Relaxed point defects in CdZn2Se3 (Cc)

Each is one defect in a periodic cell, named by the atoms that it adds and removes. Nearby atoms may have rearranged, and its site needn't be the most stable one. Unless it was free, the lattice is the bulk crystal's, which may come from another functional.

In in place of one Zn atom (Cd8InSe24Zn15, charge +1), loosely relaxed in r2SCAN+rVV10:
48
Lattice="-5.8611 6.1578 6.666 -5.8611 -6.1578 6.666 8.3063 6.1578 6.6788" pbc="T T T"
Se 0.114 1.044 2.562
Cd -1.201 -1.129 3.34
Se -4.606 -2.934 5.804
Se -4.807 1.017 5.785
Se -1.067 3.215 5.919
Se -4.635 4.981 5.929
Se -1.103 -1.164 5.951
Se 2.431 5.003 5.96
Cd -2.347 1.011 6.692
Zn 1.285 3.012 6.722
Zn 4.753 5.127 6.68
Zn -2.351 5.181 6.705
Se -2.228 -3.231 9.141
Se -5.892 -0.9 9.089
Se -5.763 2.932 9.131
Se -2.408 5.148 9.144
Se 4.648 5.161 9.131
Se 1.327 2.929 9.165
Se -2.249 1.181 9.299
Se 1.262 7.319 9.283
In -7.006 -3.027 10.002
Cd -3.39 -1.06 10.014
Zn 0.068 1.025 10.021
Zn -7.047 1.074 10.041
Zn -3.484 3.144 10.025
Zn 3.616 3.136 10.025
Cd 0.084 5.086 9.987
Zn 3.556 7.144 10.03
Zn -3.42 7.172 10.046
Se -7.123 1.004 12.472
Se -0.048 0.996 12.469
Se -3.406 3.227 12.471
Se -3.582 7.154 12.474
Se 0.152 9.388 12.478
Se 0.116 5.007 12.618
Cd 2.453 1.055 13.246
Cd -4.632 1.071 13.329
Zn -1.108 3.026 13.278
Zn -4.647 5.133 13.349
Zn 2.436 5.137 13.282
Cd -1.086 7.234 13.32
Zn -8.181 3.021 13.352
Zn 2.431 9.183 13.357
Se -1.11 2.939 15.769
Se -4.762 5.155 15.794
Se -1.031 7.323 15.947
Zn -5.796 3.136 16.692
Cd -2.293 5.147 16.662

In in place of one Zn atom (Cd8InSe24Zn15, atomic moments summing to 0.6 μB), relaxed in r2SCAN+rVV10:
48
Lattice="-5.8611 6.1578 6.666 -5.8611 -6.1578 6.666 8.3063 6.1578 6.6788" pbc="T T T"
Se 0.152 1.068 2.556
Cd -1.155 -1.074 3.339
Se -4.57 -2.932 5.831
Se -4.777 1.03 5.758
Se -4.588 4.974 5.915
Se -1.09 -1.152 5.958
Se 2.469 4.999 5.98
Se -0.989 3.222 6.097
Cd -2.325 1.035 6.718
Zn -5.855 3.032 6.663
Zn 4.787 5.135 6.696
Zn -2.306 5.177 6.74
Zn 1.337 3.019 6.809
Se -5.831 -0.889 9.07
Se -5.784 2.951 9.114
Se 4.681 5.159 9.143
Se -2.212 -3.232 9.156
Se 1.389 2.92 9.238
Se -2.402 5.154 9.172
Se -2.241 1.186 9.329
Se 1.239 7.288 9.287
Cd -3.383 -1.06 10.026
Zn -7.004 1.045 10.015
Zn 0.077 1.031 10.032
Zn -3.511 3.15 9.994
Cd 0.082 5.055 9.997
Zn 3.548 7.145 9.998
In -7.102 -3.001 10.083
Zn 3.676 3.136 10.063
Zn -3.418 7.17 10.058
Se -3.43 3.239 12.433
Se -7.1 1.005 12.462
Se -0.012 0.996 12.476
Se -3.549 7.169 12.496
Se 0.169 9.389 12.473
Se 0.151 4.992 12.626
Zn -1.131 3.019 13.235
Cd 2.495 1.04 13.267
Cd -4.609 1.07 13.331
Zn 2.481 5.159 13.299
Cd -1.048 7.22 13.324
Zn -8.145 3.019 13.368
Zn -4.634 5.15 13.353
Se -1.233 2.924 15.664
Se -4.766 5.162 15.799
Se -1.004 7.315 15.952
Cd -2.277 5.128 16.64
Zn -5.784 3.13 16.687
